Relaxed structures from a DFT study of Te at the Σ5 (310)[001] symmetric tilt grain boundary in fcc Cu

They can include metastable forms and reference structures, such as a clean host or a free molecule. Learned potentials proposed many of the starting structures, and made any amorphous part.

A periodic cell (Cu159Te), relaxed in r2SCAN with the first 24 atoms held:
160
Lattice="7.1513 5.6536 0 -7.1513 5.6536 0 0 0 23.2678" pbc="T T T"
Cu 0.894 0.896 0
Cu -4.469 4.713 0
Cu -0.894 4.713 0
Cu 2.682 4.714 0
Cu -2.682 6.549 0
Cu 0.894 6.549 0
Cu 4.47 6.549 0
Cu -0.894 10.367 0
Cu -2.681 3.13 1.147
Cu 0.894 3.131 1.147
Cu -2.682 8.784 1.147
Cu 0.894 8.784 1.147
Cu -0.894 1.404 1.563
Cu -4.469 7.059 1.563
Cu -0.894 7.058 1.563
Cu 2.682 7.058 1.563
Cu -0.894 1.404 21.704
Cu -4.469 7.059 21.704
Cu -0.894 7.058 21.704
Cu 2.682 7.058 21.704
Cu -2.681 3.13 22.12
Cu 0.894 3.131 22.12
Cu -2.682 8.784 22.12
Cu 0.894 8.784 22.12
Cu -6.255 5.357 2.091
Cu -2.681 5.356 2.092
Cu 0.892 5.356 2.09
Cu 4.469 5.356 2.09
Cu -4.467 3.696 2.696
Cu -0.894 3.696 2.697
Cu 2.681 3.697 2.692
Cu -0.892 9.349 2.693
Cu 0.894 1.953 3.28
Cu -2.681 7.607 3.28
Cu 0.896 7.606 3.279
Cu 4.47 7.606 3.281
Cu -4.467 5.932 3.817
Cu -0.892 5.931 3.816
Cu 2.681 5.929 3.812
Cu 6.26 5.929 3.815
Cu -2.681 4.239 4.377
Cu 0.894 4.237 4.371
Cu 4.471 4.236 4.366
Cu 0.899 9.891 4.371
Cu -0.896 2.537 4.954
Cu 2.682 2.541 4.952
Cu -0.887 8.194 4.952
Cu 2.687 8.19 4.954
Cu 0.894 0.839 5.516
Cu -2.678 6.493 5.517
Cu 0.899 6.492 5.516
Cu 4.469 6.486 5.514
Cu -4.464 4.803 6.07
Cu -0.894 4.803 6.069
Cu 2.686 4.803 6.062
Cu -0.89 10.454 6.064
Cu -2.68 3.1 6.639
Cu 0.889 3.104 6.629
Cu -2.678 8.764 6.621
Cu 0.904 8.756 6.631
Cu -0.9 1.399 7.212
Cu -4.468 7.062 7.207
Cu -0.887 7.062 7.206
Cu 2.695 7.051 7.214
Cu -6.261 5.36 7.759
Cu -2.678 5.368 7.776
Cu 0.904 5.362 7.758
Cu 4.475 5.359 7.775
Cu -4.463 3.678 8.317
Cu -0.892 3.681 8.315
Cu 2.683 3.696 8.304
Cu -0.885 9.346 8.307
Cu 0.88 1.948 8.875
Cu -2.678 7.64 8.858
Cu 0.915 7.6 8.879
Cu 4.476 7.579 8.911
Cu -4.509 5.929 9.464
Cu -0.847 5.931 9.464
Cu 2.679 5.934 9.509
Cu 6.272 5.933 9.509
Cu -2.678 4.181 10.01
Cu 0.892 4.258 10.034
Cu 4.475 4.276 10.045
Cu 0.905 9.906 10.037
Cu 2.6 2.563 10.45
Cu -0.877 2.494 10.476
Cu 2.677 8.149 10.478
Cu -0.809 8.213 10.452
Cu 0.851 0.925 11.632
Cu -4.493 4.691 11.632
Cu -0.862 4.691 11.631
Cu 2.683 4.765 11.632
Cu 0.942 6.58 11.632
Cu 4.472 6.593 11.636
Te -2.68 6.68 11.632
Cu -0.886 10.419 11.632
Cu -0.878 2.495 12.789
Cu 2.612 2.564 12.817
Cu 2.671 8.147 12.791
Cu -0.812 8.219 12.819
Cu 0.892 4.255 13.227
Cu 4.475 4.28 13.223
Cu 0.905 9.908 13.229
Cu -2.677 4.178 13.251
Cu -4.508 5.931 13.8
Cu -0.848 5.931 13.801
Cu 2.675 5.933 13.758
Cu 6.272 5.933 13.758
Cu 0.885 1.947 14.385
Cu -2.676 7.645 14.412
Cu 0.913 7.602 14.39
Cu 4.474 7.578 14.352
Cu -4.464 3.682 14.949
Cu -0.892 3.681 14.947
Cu 2.683 3.695 14.962
Cu -0.886 9.35 14.964
Cu -6.259 5.362 15.507
Cu -2.68 5.369 15.49
Cu 0.906 5.362 15.505
Cu 4.474 5.362 15.493
Cu -0.899 1.401 16.051
Cu -4.468 7.061 16.058
Cu -0.889 7.062 16.06
Cu 2.695 7.053 16.053
Cu -2.677 3.104 16.626
Cu 0.89 3.104 16.635
Cu -2.679 8.767 16.647
Cu 0.904 8.758 16.637
Cu -4.465 4.804 17.198
Cu -0.893 4.804 17.197
Cu 2.685 4.802 17.204
Cu -0.89 10.458 17.206
Cu -2.68 6.492 17.748
Cu 0.899 6.492 17.749
Cu 0.895 0.839 17.75
Cu 4.474 6.49 17.752
Cu -0.895 2.539 18.313
Cu 2.682 2.539 18.314
Cu -0.89 8.193 18.316
Cu 2.688 8.194 18.312
Cu -2.679 4.24 18.89
Cu 0.894 4.237 18.894
Cu 4.473 4.239 18.901
Cu 0.897 9.893 18.896
Cu -0.892 5.931 19.45
Cu -4.469 5.931 19.451
Cu 2.684 5.931 19.452
Cu 6.26 5.931 19.454
Cu 0.894 1.954 19.987
Cu -2.68 7.607 19.985
Cu 0.897 7.609 19.987
Cu 4.471 7.608 19.987
Cu -4.468 3.697 20.573
Cu -0.895 3.696 20.572
Cu 2.682 3.696 20.574
Cu -0.892 9.35 20.575
Cu -6.255 5.357 21.176
Cu -2.68 5.357 21.175
Cu 0.894 5.358 21.174
Cu 4.472 5.358 21.176

A periodic cell (Cu159Te), relaxed in r2SCAN with the first 24 atoms held:
160
Lattice="7.1513 5.6536 0 -7.1513 5.6536 0 0 0 23.2678" pbc="T T T"
Cu 0.894 0.896 0
Cu -4.469 4.713 0
Cu -0.894 4.713 0
Cu 2.682 4.714 0
Cu -2.682 6.549 0
Cu 0.894 6.549 0
Cu 4.47 6.549 0
Cu -0.894 10.367 0
Cu -2.681 3.13 1.147
Cu 0.894 3.131 1.147
Cu -2.682 8.784 1.147
Cu 0.894 8.784 1.147
Cu -0.894 1.404 1.563
Cu -4.469 7.059 1.563
Cu -0.894 7.058 1.563
Cu 2.682 7.058 1.563
Cu -0.894 1.404 21.704
Cu -4.469 7.059 21.704
Cu -0.894 7.058 21.704
Cu 2.682 7.058 21.704
Cu -2.681 3.13 22.12
Cu 0.894 3.131 22.12
Cu -2.682 8.784 22.12
Cu 0.894 8.784 22.12
Cu -6.254 5.356 2.086
Cu -2.677 5.355 2.091
Cu 0.892 5.355 2.091
Cu 4.467 5.356 2.084
Cu -4.464 3.695 2.689
Cu -0.893 3.692 2.696
Cu 2.679 3.695 2.691
Cu -0.892 9.351 2.682
Cu 0.894 1.948 3.275
Cu -2.679 7.604 3.276
Cu 0.895 7.603 3.276
Cu 4.47 7.603 3.275
Cu -4.464 5.925 3.809
Cu -0.892 5.925 3.82
Cu 2.68 5.924 3.808
Cu 6.259 5.926 3.807
Cu -2.676 4.228 4.375
Cu 0.89 4.227 4.375
Cu 4.469 4.236 4.354
Cu 0.901 9.889 4.354
Cu 2.682 2.532 4.941
Cu -0.89 8.195 4.935
Cu 2.687 8.185 4.941
Cu -0.893 2.525 4.952
Cu 0.902 0.829 5.505
Cu -2.68 6.483 5.511
Cu 0.898 6.483 5.509
Cu 4.465 6.483 5.504
Cu -0.889 10.462 6.044
Cu -4.462 4.789 6.056
Cu -0.891 4.78 6.074
Cu 2.68 4.791 6.053
Cu -2.683 3.079 6.636
Cu 0.901 3.08 6.635
Cu -2.684 8.764 6.604
Cu 0.902 8.763 6.605
Cu -0.889 1.389 7.211
Cu -4.468 7.043 7.2
Cu -0.889 7.044 7.167
Cu 2.686 7.047 7.2
Cu -2.689 5.329 7.761
Cu 0.91 5.332 7.758
Cu -6.239 5.371 7.756
Cu 4.457 5.375 7.755
Cu -0.887 3.624 8.317
Cu -4.467 3.683 8.321
Cu 2.685 3.683 8.319
Cu -0.891 9.387 8.251
Cu -2.718 7.596 8.813
Cu 0.937 7.6 8.817
Cu 0.924 1.935 8.921
Cu 4.447 7.592 8.919
Cu -0.884 5.8 9.405
Cu -4.438 5.934 9.526
Cu 2.656 5.939 9.53
Cu 6.261 5.979 9.484
Cu 4.456 4.333 10.017
Cu 0.912 9.987 10.023
Cu -2.694 4.215 10.075
Cu 0.916 4.21 10.075
Cu -0.893 2.508 10.49
Cu 2.715 2.508 10.491
Cu 2.658 8.169 10.493
Te -0.896 8.073 10.568
Cu 0.948 0.969 11.621
Cu -0.89 4.727 11.635
Cu 2.72 4.718 11.649
Cu 4.414 6.625 11.63
Cu -4.495 4.73 11.65
Cu -0.893 10.564 11.671
Cu -2.782 6.481 11.906
Cu 1.009 6.473 11.887
Cu -0.892 2.485 12.794
Cu 2.689 2.524 12.813
Cu 2.684 8.184 12.813
Cu -0.889 8.22 12.974
Cu -2.676 4.224 13.221
Cu 0.898 4.222 13.217
Cu 4.48 4.275 13.267
Cu 0.893 9.933 13.265
Cu -4.472 5.939 13.775
Cu -0.89 5.92 13.78
Cu 2.692 5.939 13.769
Cu 6.26 5.947 13.819
Cu 0.898 1.951 14.373
Cu -2.704 7.604 14.41
Cu 0.927 7.606 14.409
Cu 4.473 7.605 14.375
Cu -0.889 3.673 14.947
Cu -4.463 3.692 14.965
Cu 2.68 3.692 14.962
Cu -0.891 9.373 15.024
Cu -6.242 5.378 15.519
Cu -2.677 5.359 15.495
Cu 0.897 5.359 15.493
Cu 4.46 5.378 15.518
Cu -0.89 1.406 16.072
Cu -4.473 7.059 16.071
Cu -0.89 7.062 16.053
Cu 2.691 7.056 16.07
Cu -2.677 3.104 16.636
Cu 0.895 3.104 16.637
Cu -2.688 8.763 16.652
Cu 0.905 8.763 16.653
Cu -4.462 4.806 17.209
Cu -0.891 4.804 17.192
Cu 2.678 4.804 17.208
Cu -0.892 10.468 17.225
Cu -2.677 6.493 17.747
Cu 0.894 6.492 17.747
Cu 0.898 0.841 17.766
Cu 4.472 6.494 17.765
Cu -0.892 2.542 18.319
Cu 2.68 2.54 18.325
Cu -0.892 8.194 18.316
Cu 2.686 8.194 18.323
Cu -2.677 4.24 18.896
Cu 0.892 4.24 18.897
Cu 4.467 4.24 18.904
Cu 0.898 9.895 18.905
Cu -4.463 5.932 19.458
Cu -0.893 5.93 19.451
Cu 2.677 5.931 19.456
Cu 6.259 5.934 19.464
Cu 0.895 1.956 19.993
Cu -2.679 7.607 19.987
Cu 0.893 7.608 19.987
Cu 4.471 7.609 19.993
Cu -4.468 3.698 20.577
Cu -0.894 3.696 20.576
Cu 2.68 3.698 20.577
Cu -0.894 9.351 20.576
Cu -6.253 5.358 21.179
Cu -2.678 5.357 21.178
Cu 0.892 5.358 21.178
Cu 4.469 5.357 21.179

A periodic cell (Cu159Te), relaxed in r2SCAN with the first 24 atoms held:
160
Lattice="7.1513 5.6536 0 -7.1513 5.6536 0 0 0 23.2678" pbc="T T T"
Cu 0.894 0.896 0
Cu -4.469 4.713 0
Cu -0.894 4.713 0
Cu 2.682 4.714 0
Cu -2.682 6.549 0
Cu 0.894 6.549 0
Cu 4.47 6.549 0
Cu -0.894 10.367 0
Cu -2.681 3.13 1.147
Cu 0.894 3.131 1.147
Cu -2.682 8.784 1.147
Cu 0.894 8.784 1.147
Cu -0.894 1.404 1.563
Cu -4.469 7.059 1.563
Cu -0.894 7.058 1.563
Cu 2.682 7.058 1.563
Cu -0.894 1.404 21.704
Cu -4.469 7.059 21.704
Cu -0.894 7.058 21.704
Cu 2.682 7.058 21.704
Cu -2.681 3.13 22.12
Cu 0.894 3.131 22.12
Cu -2.682 8.784 22.12
Cu 0.894 8.784 22.12
Cu -6.256 5.356 2.088
Cu -2.68 5.355 2.086
Cu 0.893 5.356 2.088
Cu 4.47 5.356 2.089
Cu -4.47 3.695 2.69
Cu -0.892 3.695 2.687
Cu 2.684 3.695 2.693
Cu -0.893 9.348 2.693
Cu 0.897 1.952 3.271
Cu -2.678 7.604 3.279
Cu 0.892 7.604 3.279
Cu 4.468 7.606 3.271
Cu -4.461 5.928 3.805
Cu -0.893 5.925 3.814
Cu 2.678 5.928 3.809
Cu 6.26 5.929 3.805
Cu -2.677 4.232 4.364
Cu 0.892 4.232 4.366
Cu 4.472 4.237 4.368
Cu 0.897 9.89 4.368
Cu -0.891 2.537 4.94
Cu 2.687 2.534 4.946
Cu 2.682 8.188 4.943
Cu -0.891 8.19 4.952
Cu 0.904 0.837 5.492
Cu -2.676 6.481 5.517
Cu 0.889 6.48 5.517
Cu 4.466 6.492 5.492
Cu -4.456 4.798 6.051
Cu -0.892 4.786 6.069
Cu 2.676 4.797 6.053
Cu -0.89 10.461 6.054
Cu -2.683 3.095 6.626
Cu 0.902 3.094 6.628
Cu -2.682 8.751 6.622
Cu 0.9 8.752 6.619
Cu -0.888 1.422 7.172
Cu -4.459 7.048 7.202
Cu -0.891 7.035 7.204
Cu 2.68 7.05 7.198
Cu -6.235 5.376 7.725
Cu 4.454 5.374 7.725
Cu -2.676 5.343 7.777
Cu 0.896 5.343 7.776
Cu -4.454 3.68 8.293
Cu -0.888 3.673 8.321
Cu 2.676 3.676 8.296
Cu -0.89 9.314 8.27
Cu 0.914 1.954 8.906
Cu -2.672 7.573 8.876
Cu 0.894 7.574 8.869
Cu 4.457 7.611 8.903
Cu 6.26 5.981 9.348
Cu -4.459 5.944 9.506
Cu -0.886 5.895 9.498
Cu 2.677 5.944 9.505
Cu 4.433 4.214 9.916
Cu 0.942 9.87 9.914
Cu -2.7 4.235 10.072
Cu 0.92 4.232 10.07
Cu -0.891 2.54 10.473
Cu 2.731 2.527 10.472
Cu -0.886 8.077 10.456
Cu 2.641 8.181 10.469
Cu -4.515 4.767 11.631
Cu -0.89 4.765 11.632
Cu 2.734 4.763 11.628
Cu -2.704 6.554 11.623
Cu 0.923 6.551 11.629
Cu 4.34 6.792 11.643
Te -0.887 10.494 11.63
Cu 1.027 1.149 11.651
Cu -0.891 2.549 12.799
Cu 2.741 2.533 12.797
Cu -0.893 8.076 12.807
Cu 2.637 8.191 12.794
Cu -2.7 4.241 13.194
Cu 0.923 4.234 13.191
Cu 4.433 4.226 13.347
Cu 0.94 9.881 13.352
Cu -4.455 5.948 13.76
Cu -0.889 5.895 13.768
Cu 2.677 5.947 13.753
Cu 6.261 5.99 13.912
Cu 0.918 1.96 14.359
Cu -2.67 7.579 14.397
Cu 0.893 7.579 14.389
Cu 4.456 7.615 14.361
Cu -0.889 3.677 14.948
Cu -4.456 3.683 14.97
Cu 2.677 3.682 14.971
Cu -0.892 9.321 14.995
Cu -2.676 5.347 15.49
Cu 0.898 5.347 15.487
Cu -6.237 5.382 15.541
Cu 4.456 5.381 15.538
Cu -0.891 1.426 16.092
Cu -0.888 7.04 16.06
Cu -4.46 7.053 16.067
Cu 2.679 7.052 16.062
Cu -2.683 3.098 16.639
Cu 0.903 3.098 16.638
Cu -2.682 8.757 16.646
Cu 0.9 8.757 16.645
Cu -4.458 4.801 17.214
Cu -0.89 4.792 17.198
Cu 2.675 4.802 17.215
Cu -0.892 10.463 17.212
Cu -2.673 6.487 17.748
Cu 0.893 6.487 17.75
Cu 0.902 0.84 17.773
Cu 4.466 6.494 17.771
Cu -0.891 2.54 18.324
Cu 2.685 2.537 18.323
Cu -0.891 8.194 18.314
Cu 2.681 8.189 18.319
Cu -2.676 4.237 18.9
Cu 0.893 4.236 18.901
Cu 4.47 4.239 18.899
Cu 0.897 9.89 18.899
Cu -4.462 5.931 19.459
Cu -0.892 5.929 19.452
Cu 2.677 5.929 19.46
Cu 6.259 5.93 19.461
Cu 0.897 1.956 19.994
Cu -2.678 7.606 19.988
Cu 0.892 7.606 19.988
Cu 4.47 7.608 19.994
Cu -4.47 3.697 20.575
Cu -0.893 3.697 20.578
Cu 2.682 3.697 20.576
Cu -0.893 9.35 20.576
Cu -6.255 5.358 21.177
Cu -2.678 5.356 21.18
Cu 0.893 5.357 21.179
Cu 4.468 5.356 21.178

A periodic cell (Cu159Te), relaxed in r2SCAN with the first 24 atoms held:
160
Lattice="7.1513 5.6536 0 -7.1513 5.6536 0 0 0 23.2678" pbc="T T T"
Cu 0.894 0.896 0
Cu -4.469 4.713 0
Cu -0.894 4.713 0
Cu 2.682 4.714 0
Cu -2.682 6.549 0
Cu 0.894 6.549 0
Cu 4.47 6.549 0
Cu -0.894 10.367 0
Cu -2.681 3.13 1.147
Cu 0.894 3.131 1.147
Cu -2.682 8.784 1.147
Cu 0.894 8.784 1.147
Cu -0.894 1.404 1.563
Cu -4.469 7.059 1.563
Cu -0.894 7.058 1.563
Cu 2.682 7.058 1.563
Cu -0.894 1.404 21.704
Cu -4.469 7.059 21.704
Cu -0.894 7.058 21.704
Cu 2.682 7.058 21.704
Cu -2.681 3.13 22.12
Cu 0.894 3.131 22.12
Cu -2.682 8.784 22.12
Cu 0.894 8.784 22.12
Cu -6.253 5.351 2.086
Cu -2.681 5.352 2.089
Cu 0.893 5.351 2.088
Cu 4.471 5.351 2.086
Cu -4.468 3.687 2.69
Cu -0.893 3.686 2.694
Cu 2.683 3.688 2.694
Cu -0.891 9.341 2.693
Cu 0.896 1.94 3.274
Cu -2.681 7.596 3.279
Cu 0.894 7.593 3.274
Cu 4.47 7.591 3.275
Cu -4.466 5.913 3.811
Cu -0.896 5.913 3.812
Cu 2.681 5.914 3.808
Cu 6.263 5.914 3.807
Cu -2.681 4.215 4.365
Cu 0.892 4.22 4.365
Cu 4.473 4.219 4.365
Cu 0.9 9.874 4.363
Cu -0.892 2.513 4.943
Cu 2.684 2.516 4.946
Cu -0.892 8.17 4.944
Cu 2.685 8.169 4.941
Cu 0.9 0.809 5.507
Cu -2.68 6.462 5.511
Cu 0.891 6.464 5.506
Cu 4.472 6.464 5.501
Cu -4.457 4.769 6.064
Cu -0.9 4.769 6.064
Cu 2.683 4.774 6.057
Cu -0.889 10.429 6.055
Cu -2.678 3.069 6.624
Cu 0.883 3.067 6.609
Cu -2.68 8.72 6.621
Cu 0.91 8.726 6.606
Cu -0.897 1.369 7.197
Cu -4.459 7.017 7.205
Cu -0.898 7.021 7.201
Cu 2.691 7.028 7.194
Cu 4.47 5.348 7.74
Cu -6.24 5.324 7.751
Cu -2.675 5.315 7.779
Cu 0.881 5.323 7.75
Cu -4.452 3.643 8.322
Cu -0.902 3.639 8.322
Cu 2.629 3.625 8.274
Cu -0.835 9.282 8.272
Cu 0.888 1.923 8.864
Cu -2.678 7.511 8.91
Cu 0.908 7.582 8.858
Cu 4.471 7.593 8.904
Cu -4.476 5.884 9.485
Cu -0.877 5.883 9.483
Cu 2.583 5.955 9.479
Cu 6.356 5.954 9.474
Cu 0.867 4.188 10.03
Cu 0.926 9.849 10.03
Cu -2.679 4.225 10.089
Te 4.472 4.22 10.192
Cu 2.577 2.395 10.512
Cu -0.9 2.484 10.507
Cu -0.779 8.051 10.508
Cu 2.689 8.14 10.505
Cu -4.502 4.775 11.633
Cu -0.857 4.774 11.632
Cu 2.548 4.835 11.699
Cu -2.678 6.551 11.734
Cu -0.753 10.5 11.698
Cu 0.915 0.998 11.77
Cu 0.881 6.645 11.759
Cu 4.472 6.724 11.897
Cu -0.869 2.571 12.816
Cu 2.677 2.577 12.821
Cu -0.875 8.23 12.817
Cu 2.664 8.226 12.814
Cu -2.678 4.27 13.197
Cu 0.874 4.276 13.282
Cu 4.475 4.315 13.253
Cu 0.921 9.935 13.282
Cu -4.45 5.984 13.748
Cu -0.904 5.982 13.747
Cu 2.673 5.995 13.797
Cu 6.273 5.997 13.801
Cu 0.906 1.986 14.391
Cu 0.893 7.64 14.39
Cu 4.472 7.648 14.377
Cu -2.675 7.651 14.359
Cu -4.454 3.726 14.963
Cu -0.903 3.726 14.964
Cu 2.691 3.734 14.961
Cu -0.896 9.388 14.961
Cu -6.241 5.406 15.506
Cu -2.677 5.402 15.48
Cu 0.884 5.406 15.506
Cu 4.472 5.411 15.505
Cu -0.89 1.442 16.07
Cu -4.456 7.092 16.051
Cu -0.899 7.092 16.051
Cu 2.685 7.094 16.068
Cu -2.678 3.134 16.64
Cu 0.899 3.136 16.633
Cu -2.679 8.79 16.635
Cu 0.894 8.79 16.632
Cu -4.461 4.833 17.201
Cu -0.897 4.832 17.202
Cu 2.682 4.834 17.2
Cu -0.891 10.488 17.2
Cu -2.679 6.516 17.747
Cu 0.901 0.866 17.751
Cu 0.891 6.518 17.751
Cu 4.473 6.516 17.757
Cu -0.889 2.563 18.319
Cu 2.684 2.563 18.315
Cu -0.893 8.216 18.314
Cu 2.681 8.217 18.317
Cu -2.68 4.258 18.897
Cu 0.894 4.258 18.893
Cu 4.471 4.257 18.895
Cu 0.896 9.912 18.894
Cu -4.467 5.946 19.453
Cu -0.895 5.946 19.454
Cu 2.68 5.945 19.455
Cu 6.261 5.946 19.455
Cu 0.896 1.966 19.988
Cu -2.681 7.62 19.986
Cu 0.893 7.62 19.987
Cu 4.471 7.621 19.986
Cu -4.47 3.707 20.575
Cu -0.894 3.707 20.577
Cu 2.681 3.707 20.576
Cu -0.894 9.361 20.576
Cu -6.255 5.362 21.176
Cu -2.681 5.362 21.176
Cu 0.893 5.362 21.177
Cu 4.47 5.363 21.176

A periodic cell (Cu159Te), relaxed in r2SCAN with the first 24 atoms held:
160
Lattice="7.1513 5.6536 0 -7.1513 5.6536 0 0 0 23.2678" pbc="T T T"
Cu 0.894 0.896 0
Cu -4.469 4.713 0
Cu -0.894 4.713 0
Cu 2.682 4.714 0
Cu -2.682 6.549 0
Cu 0.894 6.549 0
Cu 4.47 6.549 0
Cu -0.894 10.367 0
Cu -2.681 3.13 1.147
Cu 0.894 3.131 1.147
Cu -2.682 8.784 1.147
Cu 0.894 8.784 1.147
Cu -0.894 1.404 1.563
Cu -4.469 7.059 1.563
Cu -0.894 7.058 1.563
Cu 2.682 7.058 1.563
Cu -0.894 1.404 21.704
Cu -4.469 7.059 21.704
Cu -0.894 7.058 21.704
Cu 2.682 7.058 21.704
Cu -2.681 3.13 22.12
Cu 0.894 3.131 22.12
Cu -2.682 8.784 22.12
Cu 0.894 8.784 22.12
Cu -6.253 5.355 2.087
Cu -2.677 5.355 2.092
Cu 0.891 5.355 2.092
Cu 4.464 5.355 2.085
Cu -4.464 3.693 2.691
Cu -0.893 3.689 2.701
Cu 2.677 3.692 2.69
Cu -0.892 9.352 2.683
Cu 0.89 1.944 3.279
Cu -2.683 7.606 3.276
Cu 0.899 7.605 3.276
Cu 4.471 7.598 3.279
Cu -4.463 5.925 3.811
Cu -0.892 5.925 3.814
Cu 2.678 5.924 3.81
Cu 6.256 5.922 3.806
Cu -2.675 4.225 4.373
Cu 0.888 4.224 4.371
Cu 4.46 4.239 4.355
Cu 0.906 9.892 4.356
Cu 2.673 2.532 4.944
Cu -0.891 8.206 4.921
Cu 2.692 8.183 4.947
Cu -0.895 2.513 4.959
Cu 0.902 0.824 5.517
Cu -2.681 6.484 5.506
Cu 0.895 6.483 5.506
Cu 4.462 6.476 5.518
Cu -0.891 10.459 6.047
Cu -4.45 4.786 6.064
Cu -0.892 4.772 6.066
Cu 2.666 4.789 6.062
Cu 0.891 3.075 6.648
Cu -2.693 8.774 6.595
Cu 0.908 8.771 6.597
Cu -2.678 3.071 6.65
Cu -0.892 7.09 7.122
Cu -0.889 1.358 7.225
Cu -4.458 7.047 7.206
Cu 2.671 7.046 7.212
Cu -2.69 5.337 7.761
Cu 0.903 5.338 7.763
Cu -6.219 5.35 7.77
Cu 4.437 5.355 7.768
Cu -0.891 3.571 8.328
Cu -4.445 3.676 8.342
Cu 2.662 3.682 8.338
Cu -0.892 9.39 8.276
Cu -2.701 7.712 8.823
Cu 0.912 7.712 8.829
Cu 0.934 1.89 8.938
Cu 4.435 7.544 8.944
Cu -4.419 5.929 9.522
Cu 2.631 5.936 9.527
Cu 6.261 5.908 9.473
Te -0.894 5.994 9.678
Cu -2.719 4.074 10.129
Cu 0.937 4.073 10.127
Cu 4.441 4.326 10.066
Cu 0.921 9.971 10.07
Cu -0.89 2.395 10.52
Cu 2.781 2.482 10.519
Cu 2.585 8.142 10.523
Cu -0.904 8.39 10.512
Cu 0.966 0.958 11.654
Cu -4.448 4.764 11.66
Cu 2.669 4.761 11.661
Cu 4.399 6.614 11.65
Cu -0.895 10.535 11.658
Cu -0.89 4.61 11.759
Cu -2.721 6.598 11.961
Cu 0.947 6.604 11.967
Cu -0.89 2.448 12.826
Cu 2.67 2.542 12.824
Cu -0.889 8.223 12.824
Cu 2.707 8.201 12.827
Cu 4.478 4.259 13.219
Cu 0.894 9.912 13.217
Cu -2.692 4.234 13.273
Cu 0.914 4.233 13.271
Cu -4.479 5.947 13.78
Cu 2.699 5.949 13.779
Cu 6.262 5.924 13.817
Cu -0.891 5.961 13.79
Cu 0.9 1.948 14.393
Cu -2.679 7.622 14.383
Cu 0.901 7.623 14.385
Cu 4.474 7.603 14.395
Cu -4.472 3.698 14.974
Cu -0.89 3.691 14.954
Cu 2.693 3.696 14.972
Cu -0.89 9.345 14.979
Cu -6.25 5.364 15.503
Cu -2.679 5.376 15.506
Cu 0.899 5.376 15.504
Cu 4.471 5.364 15.503
Cu -0.889 1.412 16.068
Cu -4.467 7.061 16.065
Cu -0.89 7.065 16.069
Cu 2.685 7.062 16.065
Cu -2.678 3.113 16.638
Cu 0.897 3.114 16.638
Cu -2.679 8.757 16.644
Cu 0.898 8.759 16.645
Cu -4.468 4.809 17.21
Cu -0.891 4.807 17.199
Cu 2.685 4.808 17.208
Cu -0.891 10.463 17.208
Cu 0.896 0.843 17.754
Cu -2.68 6.493 17.756
Cu 0.897 6.494 17.756
Cu 4.474 6.498 17.753
Cu -0.892 2.545 18.32
Cu 2.682 2.542 18.32
Cu -0.892 8.198 18.324
Cu 2.686 8.197 18.32
Cu -2.679 4.242 18.899
Cu 0.894 4.242 18.899
Cu 4.472 4.243 18.898
Cu 0.896 9.896 18.899
Cu -4.469 5.933 19.458
Cu -0.893 5.932 19.455
Cu 2.684 5.934 19.456
Cu 6.259 5.934 19.457
Cu 0.894 1.955 19.989
Cu -2.681 7.61 19.989
Cu 0.896 7.61 19.988
Cu 4.471 7.609 19.989
Cu -4.469 3.7 20.577
Cu -0.894 3.699 20.578
Cu 2.682 3.7 20.575
Cu -0.893 9.354 20.579
Cu -6.255 5.358 21.178
Cu -2.682 5.359 21.178
Cu 0.895 5.359 21.178
Cu 4.471 5.358 21.177
